Relaxed surfaces of NaCaSb (Pnma)

Miller indices refer to the conventional cell with roughly a = 7.9 Å, b = 4.7 Å, c = 9.4 Å. A slab's termination, or an adsorbate's site, needn't be the most stable one. Unless it was free, the lattice is the bulk crystal's, which may come from another functional.

A (210) slab (16 Ca, 16 Na and 16 Sb atoms), relaxed in r2SCAN+rVV10:
48
Lattice="9.3759 0 0 0 12.2063 0 0 0 25.4297" pbc="T T F"
Sb 8.085 2.874 7.561
Sb 5.979 8.977 7.561
Na 0.582 5.176 7.95
Ca 6.372 5.799 7.89
Na 4.106 11.28 7.95
Ca 7.692 11.902 7.89
Na 5.189 2.445 7.99
Na 8.875 8.548 7.99
Ca 1.409 1.969 8.861
Sb 3.441 4.802 8.858
Ca 3.279 8.072 8.861
Sb 1.247 10.905 8.858
Sb 5.81 0.334 10.45
Sb 8.254 6.437 10.45
Ca 7.663 3.225 10.723
Ca 6.401 9.328 10.723
Na 4.096 2.762 11.202
Na 5.248 5.912 11.163
Na 0.592 8.865 11.202
Na 8.816 12.015 11.163
Ca 1.646 5.424 11.68
Ca 3.041 11.527 11.68
Sb 1.168 2.207 11.978
Sb 3.52 8.31 11.978
Sb 5.856 3.896 13.451
Sb 8.208 9.999 13.451
Ca 6.334 0.679 13.75
Ca 7.729 6.782 13.75
Na 8.784 3.341 14.228
Na 5.28 9.445 14.228
Na 0.56 0.191 14.267
Na 4.128 6.294 14.267
Ca 2.975 2.878 14.707
Ca 1.713 8.982 14.707
Sb 1.122 5.769 14.979
Sb 3.566 11.873 14.979
Sb 8.129 1.301 16.572
Ca 6.097 4.134 16.569
Sb 5.935 7.404 16.572
Ca 7.967 10.237 16.569
Na 0.501 3.658 17.44
Na 4.187 9.761 17.44
Ca 1.684 0.305 17.54
Na 5.27 0.927 17.48
Ca 3.004 6.408 17.54
Na 8.794 7.03 17.48
Sb 3.397 3.229 17.868
Sb 1.291 9.332 17.868

A (111) slab (12 Ca, 12 Na and 12 Sb atoms), relaxed in r2SCAN+rVV10:
36
Lattice="9.1547 0 0 2.3735 10.1982 0 0 0 25.6614" pbc="T T F"
Na 9.22 0.365 7.411
Na 5.287 5.993 7.692
Ca 7.595 8.915 8.174
Sb 3.153 4.018 8.711
Sb 4.601 8.933 8.656
Ca 2.098 6.861 9.341
Sb 6.939 1.002 9.424
Ca 9.41 3.362 9.564
Sb 8.096 6.226 9.567
Na 5.968 3.908 10.028
Ca 3.587 1.271 10.319
Na 2.742 10.051 10.838
Na 8.923 8.69 11.256
Ca 5.46 7.35 11.354
Na 3.081 4.583 11.718
Sb 0.969 2.439 12.478
Sb 2.393 7.459 12.567
Ca 7.065 1.65 12.843
Ca 8.871 5.391 12.818
Sb 6.762 9.78 13.095
Sb 5.812 4.603 13.183
Na 3.7 2.459 13.944
Ca 3.695 9.89 14.308
Na 9.386 8.55 14.405
Na 6.413 7.189 14.823
Ca 3.194 5.771 15.343
Na 0.814 3.133 15.634
Sb 7.84 0.816 16.095
Ca 6.526 3.68 16.097
Sb 8.997 6.04 16.238
Ca 4.683 0.181 16.321
Sb 3.628 3.024 16.95
Sb 4.554 8.306 17.005
Ca 10.715 8.325 17.487
Na 1.494 1.048 17.97
Na 6.716 6.677 18.25

A (110) slab (12 Ca, 12 Na and 12 Sb atoms), relaxed in r2SCAN+rVV10:
36
Lattice="9.1547 0 0 0 9.3759 0 0 0 26.7105" pbc="T T F"
Na 6.356 0.679 7.872
Ca 4.082 6.079 7.877
Sb 5.189 3.345 8.361
Na 8.138 3.81 8.418
Sb 1.129 5.987 8.482
Na 2.036 8.918 8.523
Ca 2.321 3.261 9.508
Ca 7.978 7.518 9.861
Sb 9.11 1.18 10.099
Sb 4.86 8.185 10.082
Na 5.529 5.171 10.864
Ca 6.023 1.711 11.054
Ca 2.066 6.405 11.574
Na 2.742 0.567 11.693
Sb 3.306 3.553 12.487
Sb 8.116 5.961 12.572
Na 8.913 8.935 12.784
Ca 0.183 3.09 13.076
Ca 5.581 7.778 13.635
Na 6.005 4.247 13.926
Sb 6.803 1.273 14.139
Sb 2.458 8.241 14.224
Na 3.022 5.255 15.018
Ca 3.698 1.717 15.136
Ca 8.896 6.399 15.657
Na 0.235 0.483 15.847
Sb 0.904 3.497 16.629
Sb 5.809 5.868 16.612
Ca 6.94 2.83 16.849
Ca 3.443 7.949 17.203
Sb 4.635 1.299 18.229
Na 3.729 4.231 18.188
Sb 0.575 8.033 18.349
Na 6.781 8.498 18.292
Ca 1.682 1.391 18.834
Na 8.563 5.367 18.838

A (011) slab (12 Ca, 12 Na and 12 Sb atoms), relaxed in r2SCAN+rVV10:
36
Lattice="7.8791 0 0 0 10.4707 0 0 0 26.9333" pbc="T T F"
Ca 7.273 5.165 8.002
Ca 4.546 10.4 8.002
Na 1.107 2.026 8.376
Na 2.832 7.262 8.376
Sb 5.872 2.569 8.773
Sb 5.947 7.804 8.773
Sb 1.785 4.743 9.825
Sb 2.155 9.979 9.825
Na 4.781 5.209 10.057
Na 7.038 10.444 10.057
Ca 3.637 2.026 11.118
Ca 0.302 7.262 11.118
Ca 7.528 3.208 11.678
Ca 4.29 8.444 11.678
Na 2.836 5.231 12.675
Na 1.104 10.466 12.675
Sb 5.873 0.525 12.945
Sb 5.945 5.761 12.945
Sb 1.934 2.635 13.988
Sb 2.006 7.87 13.988
Na 5.043 3.165 14.258
Na 6.775 8.4 14.258
Ca 0.351 5.187 15.255
Ca 3.589 10.422 15.255
Ca 7.577 1.134 15.815
Ca 4.242 6.369 15.815
Na 3.098 3.187 16.876
Na 0.841 8.422 16.876
Sb 6.094 3.652 17.108
Sb 5.725 8.888 17.108
Sb 1.932 0.592 18.16
Sb 2.007 5.827 18.16
Na 5.047 1.134 18.557
Na 6.772 6.369 18.557
Ca 0.606 3.231 18.931
Ca 3.333 8.466 18.931

A (001) slab (8 Ca, 8 Na and 8 Sb atoms), relaxed in r2SCAN+rVV10:
24
Lattice="4.6614 0 0 0 7.8791 0 0 0 32.4045" pbc="T T F"
Ca 3.496 0.034 7.833
Sb 1.165 1.825 8.138
Na 1.165 4.875 8.497
Na 3.496 2.914 9.716
Sb 3.496 5.951 10.312
Ca 1.165 0.316 10.926
Ca 1.165 4.215 12.174
Sb 3.496 2.024 12.714
Na 3.496 6.777 13.294
Na 1.165 1.05 14.443
Sb 1.165 5.81 15.017
Ca 3.496 3.594 15.537
Ca 3.496 7.534 16.868
Sb 1.165 1.87 17.388
Na 1.165 4.99 17.962
Na 3.496 2.837 19.11
Sb 3.496 5.964 19.69
Ca 1.165 0.275 20.231
Ca 1.165 4.256 21.479
Sb 3.496 2.011 22.093
Na 3.496 6.854 22.689
Na 1.165 0.935 23.907
Sb 1.165 5.764 24.267
Ca 3.496 3.974 24.572

A (210) slab (24 Ca, 24 Na and 24 Sb atoms), relaxed in r2SCAN+rVV10 with the first 24 atoms held:
72
Lattice="9.3759 0 0 0 12.2063 0 0 0 31.4475" pbc="T T F"
Sb 5.885 3.89 13.528
Sb 8.179 9.993 13.528
Ca 6.348 0.671 13.726
Ca 7.716 6.774 13.726
Na 8.832 3.354 14.162
Na 5.232 9.457 14.162
Na 0.544 0.206 14.277
Na 4.144 6.309 14.277
Ca 3.028 2.889 14.713
Ca 1.66 8.992 14.713
Sb 1.197 5.773 14.911
Sb 3.491 11.876 14.911
Sb 8.179 1.347 16.537
Sb 5.885 7.451 16.537
Ca 6.348 4.231 16.735
Ca 7.716 10.335 16.735
Na 5.232 0.811 17.171
Na 8.832 6.914 17.171
Na 0.544 3.766 17.285
Na 4.144 9.869 17.285
Ca 1.66 0.346 17.722
Ca 3.028 6.449 17.722
Sb 3.491 3.23 17.92
Sb 1.197 9.333 17.92
Sb 8.085 2.88 7.563
Sb 5.979 8.983 7.563
Ca 6.37 5.801 7.895
Ca 7.694 11.905 7.895
Na 5.191 2.445 7.998
Na 0.585 5.177 7.951
Na 8.872 8.548 7.998
Na 4.103 11.28 7.951
Ca 1.412 1.969 8.858
Sb 3.446 4.8 8.865
Ca 3.276 8.072 8.858
Sb 1.242 10.903 8.865
Sb 5.819 0.336 10.456
Sb 8.245 6.439 10.456
Ca 7.673 3.224 10.727
Ca 6.391 9.327 10.727
Na 4.12 2.766 11.229
Na 5.246 5.898 11.187
Na 0.568 8.869 11.229
Na 8.818 12.001 11.187
Ca 1.658 5.43 11.66
Ca 3.03 11.533 11.66
Sb 1.183 2.207 11.962
Sb 3.505 8.31 11.962
Sb 8.193 4.913 19.485
Sb 5.871 11.016 19.485
Ca 7.718 1.691 19.788
Ca 6.346 7.794 19.788
Na 5.256 4.354 20.218
Na 8.807 10.457 20.218
Na 4.13 1.222 20.261
Na 0.558 7.325 20.261
Ca 1.703 3.896 20.721
Ca 2.985 9.999 20.721
Sb 1.131 0.681 20.991
Sb 3.557 6.785 20.991
Sb 5.93 2.321 22.582
Ca 7.964 5.152 22.59
Sb 8.134 8.424 22.582
Ca 6.099 11.255 22.59
Na 4.184 4.676 23.449
Na 0.503 10.779 23.449
Na 8.791 1.944 23.497
Na 5.273 8.047 23.497
Ca 3.006 1.319 23.553
Ca 1.682 7.422 23.553
Sb 1.291 4.241 23.884
Sb 3.397 10.344 23.884
